Relaxed structures: Cu3Sn with Pt on 6 of 30 Cu sites

The cell and atoms relaxed within their starting symmetry. The learned potential PET-MAD chose the sites of any additives.

The crystal (Cu24Pt6Sn10), relaxed in r2SCAN:
{"group": "Pm", "cell": {"a": 5.483, "b": 4.362, "c": 24.52, "beta": 95.91}, "sites": [["Cu", "1a", 0.067, 0, 0.6311], ["Cu", "1a", 0.4615, 0, 0.4357], ["Cu", "1a", 0.5617, 0, 0.1405], ["Cu", "1a", 0.5636, 0, 0.6298], ["Cu", "1a", 0.6534, 0, 0.8225], ["Cu", "1a", 0.6604, 0, 0.3468], ["Cu", "1a", 0.7743, 0, 0.5411], ["Cu", "1a", 0.7834, 0, 0.0274], ["Cu", "1a", 0.8673, 0, 0.7347], ["Cu", "1a", 0.8706, 0, 0.2313], ["Cu", "1a", 0.9689, 0, 0.4373], ["Cu", "1a", 0.984, 0, 0.9384], ["Cu", "1b", 0.0154, 0.5, 0.0584], ["Cu", "1b", 0.0323, 0.5, 0.5689], ["Cu", "1b", 0.1161, 0.5, 0.2614], ["Cu", "1b", 0.1312, 0.5, 0.7628], ["Cu", "1b", 0.2134, 0.5, 0.9689], ["Cu", "1b", 0.2315, 0.5, 0.4655], ["Cu", "1b", 0.3253, 0.5, 0.6589], ["Cu", "1b", 0.3466, 0.5, 0.1728], ["Cu", "1b", 0.4391, 0.5, 0.8539], ["Cu", "1b", 0.4436, 0.5, 0.3775], ["Cu", "1b", 0.536, 0.5, 0.5701], ["Cu", "1b", 0.6367, 0.5, 0.7643], ["Pt", "1a", 0.1595, 0, 0.8313], ["Pt", "1a", 0.2735, 0, 0.035], ["Pt", "1a", 0.3724, 0, 0.2376], ["Pt", "1b", 0.7235, 0.5, 0.9623], ["Pt", "1b", 0.8375, 0.5, 0.1647], ["Pt", "1b", 0.9388, 0.5, 0.3688], ["Sn", "1a", 0.0763, 0, 0.1333], ["Sn", "1a", 0.174, 0, 0.3356], ["Sn", "1a", 0.2691, 0, 0.5342], ["Sn", "1a", 0.3624, 0, 0.7283], ["Sn", "1a", 0.4588, 0, 0.928], ["Sn", "1b", 0.5393, 0.5, 0.0677], ["Sn", "1b", 0.6403, 0.5, 0.2719], ["Sn", "1b", 0.7363, 0.5, 0.4715], ["Sn", "1b", 0.8304, 0.5, 0.6658], ["Sn", "1b", 0.9243, 0.5, 0.864]]}
